Relaxed structures from a DFT study of the etch step (*Si)2(*SiH)Si(OH) + H2O(g) → (*Si)2Si(OH)2 + *SiH2 (H2O breaking the Si-Si dimer bond) on Si(100)-(2×1), with one H on each dimer atom

They can include metastable forms and reference structures, such as a clean host or a free molecule. Learned potentials proposed many of the starting structures, and made any amorphous part.

A slab (H26O2Si56), relaxed in r2SCAN+rVV10 with the first 32 atoms held:
84
Lattice="10.8715 0 0 0 10.8715 0 0 0 25" pbc="T T F"
H 0.806 0.806 6.005
H 6.239 0.804 6
H 1.912 1.912 6.005
H 7.35 1.914 6
H 3.524 3.524 6.005
H 8.957 3.522 6
H 4.63 4.63 6.005
H 10.068 4.632 6
H 0.804 6.239 6
H 6.242 6.242 6.005
H 7.348 7.348 6.005
H 1.914 7.35 6
H 3.522 8.957 6
H 8.959 8.959 6.005
H 4.632 10.068 6
H 10.066 10.066 6.005
Si 0 0 6.928
Si 5.436 0 6.928
Si 2.718 2.718 6.928
Si 8.154 2.718 6.928
Si 0 5.436 6.928
Si 5.436 5.436 6.928
Si 2.718 8.154 6.928
Si 8.154 8.154 6.928
Si 4.077 1.359 8.287
Si 9.513 1.359 8.287
Si 1.359 4.077 8.287
Si 6.795 4.077 8.287
Si 4.077 6.795 8.287
Si 9.513 6.795 8.287
Si 1.359 9.513 8.287
Si 6.795 9.513 8.287
Si 8.132 0.022 9.643
Si 5.459 2.694 9.642
Si 10.849 2.742 9.644
Si 8.174 5.414 9.643
Si 2.695 5.459 9.643
Si 0.025 8.128 9.643
Si 5.413 8.176 9.644
Si 2.74 10.851 9.644
Si 1.36 1.362 10.921
Si 4.078 4.077 10.918
Si 6.791 6.793 10.92
Si 9.512 9.51 10.916
Si 6.794 1.358 11.083
Si 9.512 4.078 11.08
Si 1.359 6.796 11.085
Si 4.077 9.513 11.081
Si 2.721 2.725 12.238
Si 5.435 5.431 12.24
Si 8.154 8.151 12.233
Si 0.004 10.868 12.23
Si 8.155 2.719 12.48
Si 10.87 5.434 12.483
Si 2.722 8.154 12.484
Si 5.438 10.866 12.483
Si 9.584 1.274 13.714
Si 4.01 1.434 13.721
Si 1.445 4.02 13.732
Si 6.724 4.149 13.727
Si 4.152 6.722 13.731
Si 9.437 6.868 13.726
Si 6.873 9.431 13.728
Si 1.281 9.583 13.727
Si 2.212 0.51 14.932
Si 0.505 2.212 14.913
Si 4.928 3.227 14.936
Si 7.647 5.941 14.948
Si 10.365 8.657 14.949
Si 8.662 10.361 14.944
Si 3.229 4.955 14.982
Si 5.945 7.645 14.951
H 2.578 0.154 16.34
H 0.106 2.566 16.316
H 5.304 2.841 16.333
H 8.03 5.563 16.341
H 5.569 8.028 16.343
H 10.744 8.285 16.343
H 8.287 10.749 16.337
O 2.866 5.437 16.51
H 2.709 4.698 17.128
H 1.701 2.621 17.584
H 3.202 2.421 17.793
O 2.495 3.064 17.904

A slab (H26O2Si56), relaxed in r2SCAN+rVV10 with the first 32 atoms held:
84
Lattice="10.8715 0 0 0 10.8715 0 0 0 25" pbc="T T F"
H 0.806 0.806 6.005
H 6.239 0.804 6
H 1.912 1.912 6.005
H 7.35 1.914 6
H 3.524 3.524 6.005
H 8.957 3.522 6
H 4.63 4.63 6.005
H 10.068 4.632 6
H 0.804 6.239 6
H 6.242 6.242 6.005
H 7.348 7.348 6.005
H 1.914 7.35 6
H 3.522 8.957 6
H 8.959 8.959 6.005
H 4.632 10.068 6
H 10.066 10.066 6.005
Si 0 0 6.928
Si 5.436 0 6.928
Si 2.718 2.718 6.928
Si 8.154 2.718 6.928
Si 0 5.436 6.928
Si 5.436 5.436 6.928
Si 2.718 8.154 6.928
Si 8.154 8.154 6.928
Si 4.077 1.359 8.287
Si 9.513 1.359 8.287
Si 1.359 4.077 8.287
Si 6.795 4.077 8.287
Si 4.077 6.795 8.287
Si 9.513 6.795 8.287
Si 1.359 9.513 8.287
Si 6.795 9.513 8.287
Si 8.131 0.023 9.643
Si 5.459 2.694 9.643
Si 10.849 2.742 9.643
Si 8.174 5.414 9.643
Si 2.695 5.459 9.644
Si 0.024 8.129 9.643
Si 5.412 8.176 9.643
Si 2.741 10.851 9.644
Si 1.361 1.363 10.92
Si 4.078 4.077 10.917
Si 6.791 6.793 10.921
Si 9.513 9.51 10.915
Si 6.794 1.358 11.083
Si 9.513 4.079 11.08
Si 1.359 6.795 11.085
Si 4.076 9.513 11.081
Si 2.721 2.723 12.238
Si 5.433 5.432 12.24
Si 8.154 8.152 12.233
Si 0.003 10.868 12.229
Si 8.156 2.719 12.479
Si 10.87 5.434 12.484
Si 2.721 8.154 12.484
Si 5.438 10.866 12.483
Si 9.584 1.276 13.715
Si 4.009 1.435 13.722
Si 1.446 4.018 13.731
Si 6.725 4.149 13.726
Si 4.151 6.722 13.732
Si 9.436 6.87 13.725
Si 6.872 9.431 13.725
Si 1.28 9.583 13.725
Si 2.211 0.51 14.93
Si 0.506 2.212 14.915
Si 4.929 3.227 14.933
Si 7.647 5.942 14.946
Si 5.944 7.646 14.949
Si 10.364 8.657 14.948
Si 8.662 10.361 14.942
Si 3.228 4.953 14.98
H 2.577 0.151 16.338
H 0.114 2.566 16.319
H 5.31 2.84 16.33
H 8.027 5.562 16.339
H 5.572 8.029 16.342
H 10.743 8.283 16.342
H 8.285 10.748 16.335
O 2.86 5.431 16.508
H 2.704 4.686 17.12
H 1.772 2.544 17.594
H 3.289 2.448 17.772
O 2.542 3.044 17.887

A slab (H26O2Si56), relaxed in r2SCAN+rVV10 with the first 32 atoms held:
84
Lattice="10.8715 0 0 0 10.8715 0 0 0 25" pbc="T T F"
H 0.806 0.806 6.005
H 6.239 0.804 6
H 1.912 1.912 6.005
H 7.35 1.914 6
H 3.524 3.524 6.005
H 8.957 3.522 6
H 4.63 4.63 6.005
H 10.068 4.632 6
H 0.804 6.239 6
H 6.242 6.242 6.005
H 7.348 7.348 6.005
H 1.914 7.35 6
H 3.522 8.957 6
H 8.959 8.959 6.005
H 4.632 10.068 6
H 10.066 10.066 6.005
Si 0 0 6.928
Si 5.436 0 6.928
Si 2.718 2.718 6.928
Si 8.154 2.718 6.928
Si 0 5.436 6.928
Si 5.436 5.436 6.928
Si 2.718 8.154 6.928
Si 8.154 8.154 6.928
Si 4.077 1.359 8.287
Si 9.513 1.359 8.287
Si 1.359 4.077 8.287
Si 6.795 4.077 8.287
Si 4.077 6.795 8.287
Si 9.513 6.795 8.287
Si 1.359 9.513 8.287
Si 6.795 9.513 8.287
Si 8.129 0.023 9.643
Si 5.458 2.694 9.644
Si 10.851 2.741 9.643
Si 8.177 5.412 9.643
Si 2.695 5.457 9.644
Si 0.024 8.129 9.643
Si 5.412 8.179 9.642
Si 2.741 10.852 9.644
Si 1.362 1.364 10.923
Si 4.074 4.072 10.92
Si 6.793 6.795 10.915
Si 9.513 9.512 10.913
Si 6.793 1.358 11.086
Si 9.514 4.076 11.081
Si 1.359 6.791 11.084
Si 4.078 9.518 11.082
Si 0 0 12.227
Si 5.437 5.431 12.228
Si 8.154 8.153 12.229
Si 2.723 2.717 12.252
Si 5.433 0.001 12.492
Si 8.159 2.714 12.48
Si 0.002 5.429 12.485
Si 2.716 8.159 12.475
Si 9.598 1.285 13.721
Si 1.431 3.997 13.744
Si 6.724 4.149 13.716
Si 4.154 6.727 13.713
Si 9.436 6.868 13.718
Si 6.875 9.435 13.724
Si 1.289 9.598 13.717
Si 3.998 1.427 13.751
Si 4.943 3.225 14.944
Si 3.242 4.934 14.942
Si 7.648 5.939 14.938
Si 5.947 7.644 14.938
Si 10.37 8.661 14.927
Si 8.668 10.366 14.937
Si 2.202 0.502 14.972
Si 0.501 2.204 14.969
H 2.575 0.058 16.344
H 0.065 2.585 16.34
H 5.356 2.882 16.338
H 8.025 5.562 16.333
H 5.565 8.02 16.332
H 10.754 8.277 16.322
H 8.298 10.735 16.336
O 2.909 5.316 16.542
H 2.365 6.094 16.698
H 2.698 3.635 17.419
O 2.619 2.669 17.455
H 3.452 2.369 17.825

A slab (H26O2Si56), relaxed in r2SCAN+rVV10 with the first 32 atoms held:
84
Lattice="10.8715 0 0 0 10.8715 0 0 0 25" pbc="T T F"
H 0.806 0.806 6.005
H 6.239 0.804 6
H 1.912 1.912 6.005
H 7.35 1.914 6
H 3.524 3.524 6.005
H 8.957 3.522 6
H 4.63 4.63 6.005
H 10.068 4.632 6
H 0.804 6.239 6
H 6.242 6.242 6.005
H 7.348 7.348 6.005
H 1.914 7.35 6
H 3.522 8.957 6
H 8.959 8.959 6.005
H 4.632 10.068 6
H 10.066 10.066 6.005
Si 0 0 6.928
Si 5.436 0 6.928
Si 2.718 2.718 6.928
Si 8.154 2.718 6.928
Si 0 5.436 6.928
Si 5.436 5.436 6.928
Si 2.718 8.154 6.928
Si 8.154 8.154 6.928
Si 4.077 1.359 8.287
Si 9.513 1.359 8.287
Si 1.359 4.077 8.287
Si 6.795 4.077 8.287
Si 4.077 6.795 8.287
Si 9.513 6.795 8.287
Si 1.359 9.513 8.287
Si 6.795 9.513 8.287
Si 8.131 0.023 9.643
Si 5.459 2.695 9.643
Si 10.85 2.741 9.643
Si 8.175 5.413 9.643
Si 2.694 5.459 9.644
Si 0.025 8.129 9.643
Si 5.412 8.177 9.643
Si 2.74 10.851 9.644
Si 1.361 1.363 10.921
Si 4.076 4.076 10.917
Si 6.79 6.793 10.919
Si 9.515 9.512 10.915
Si 6.796 1.359 11.083
Si 9.513 4.077 11.081
Si 1.359 6.795 11.085
Si 4.075 9.512 11.081
Si 2.722 2.721 12.241
Si 5.429 5.434 12.237
Si 8.157 8.151 12.229
Si 0.002 10.87 12.233
Si 8.16 2.715 12.482
Si 0 5.432 12.483
Si 2.719 8.155 12.484
Si 5.435 10.87 12.48
Si 9.593 1.281 13.725
Si 4.005 1.429 13.728
Si 1.431 4.003 13.731
Si 6.719 4.144 13.718
Si 4.134 6.707 13.731
Si 9.442 6.873 13.723
Si 6.878 9.441 13.715
Si 1.284 9.589 13.725
Si 2.211 0.507 14.946
Si 0.508 2.21 14.948
Si 4.926 3.227 14.932
Si 7.645 5.942 14.928
Si 5.943 7.646 14.914
Si 10.368 8.66 14.947
Si 8.664 10.362 14.941
Si 3.199 4.925 14.982
H 2.59 0.125 16.339
H 0.125 2.581 16.341
H 5.315 2.858 16.332
H 8.003 5.575 16.335
H 5.59 8.038 16.319
H 10.741 8.282 16.341
H 8.28 10.737 16.335
O 2.717 5.287 16.509
H 3.46 5.439 17.128
H 5.526 6.41 17.601
H 5.67 4.891 17.7
O 5.075 5.617 17.915

A slab (H26O2Si56), relaxed in r2SCAN+rVV10 with the first 32 atoms held:
84
Lattice="10.8715 0 0 0 10.8715 0 0 0 25" pbc="T T F"
H 0.806 0.806 6.006
H 6.239 0.804 6
H 1.912 1.912 6.006
H 7.35 1.914 6
H 3.524 3.524 6.006
H 8.957 3.522 6
H 4.63 4.63 6.006
H 10.068 4.632 6
H 0.804 6.239 6
H 6.242 6.242 6.006
H 7.348 7.348 6.006
H 1.914 7.35 6
H 3.522 8.957 6
H 8.959 8.959 6.006
H 4.632 10.068 6
H 10.066 10.066 6.006
Si 0 0 6.928
Si 5.436 0 6.928
Si 2.718 2.718 6.928
Si 8.154 2.718 6.928
Si 0 5.436 6.928
Si 5.436 5.436 6.928
Si 2.718 8.154 6.928
Si 8.154 8.154 6.928
Si 4.077 1.359 8.287
Si 9.513 1.359 8.287
Si 1.359 4.077 8.287
Si 6.795 4.077 8.287
Si 4.077 6.795 8.287
Si 9.513 6.795 8.287
Si 1.359 9.513 8.287
Si 6.795 9.513 8.287
Si 8.133 0.021 9.644
Si 5.462 2.692 9.643
Si 10.868 2.736 9.645
Si 8.159 5.421 9.643
Si 2.692 5.463 9.646
Si 0.023 8.13 9.644
Si 5.42 8.158 9.645
Si 2.733 10.865 9.643
Si 4.078 4.078 10.917
Si 9.512 9.512 10.921
Si 1.385 1.381 10.962
Si 9.519 4.086 11.04
Si 6.772 6.768 10.962
Si 4.069 9.505 11.042
Si 6.797 1.357 11.084
Si 1.356 6.799 11.089
Si 0.005 0.005 12.238
Si 8.149 8.147 12.239
Si 2.758 2.761 12.296
Si 5.394 5.397 12.299
Si 8.189 2.733 12.443
Si 5.421 10.837 12.444
Si 10.844 5.434 12.466
Si 2.722 8.177 12.467
Si 9.589 1.292 13.714
Si 4.019 1.382 13.726
Si 1.396 4.021 13.737
Si 6.771 4.134 13.726
Si 4.127 6.751 13.745
Si 9.437 6.877 13.736
Si 6.861 9.436 13.717
Si 1.275 9.588 13.733
Si 10.343 8.683 14.946
Si 8.648 10.378 14.918
Si 2.203 0.504 14.956
Si 0.497 2.211 14.952
Si 5.611 2.542 15.006
Si 7.651 5.948 14.959
Si 5.943 7.654 14.953
Si 2.621 5.516 15.086
H 6.617 1.538 15.457
O 1.473 6.56 15.649
H 0.116 2.576 16.349
H 5.078 3.079 16.297
H 5.577 8.035 16.349
H 8.284 10.745 16.319
H 2.576 0.131 16.353
H 4.005 4.285 16.417
H 8.021 5.575 16.357
H 10.634 8.404 16.382
O 3.27 4.908 16.465
H 1.604 6.882 16.546
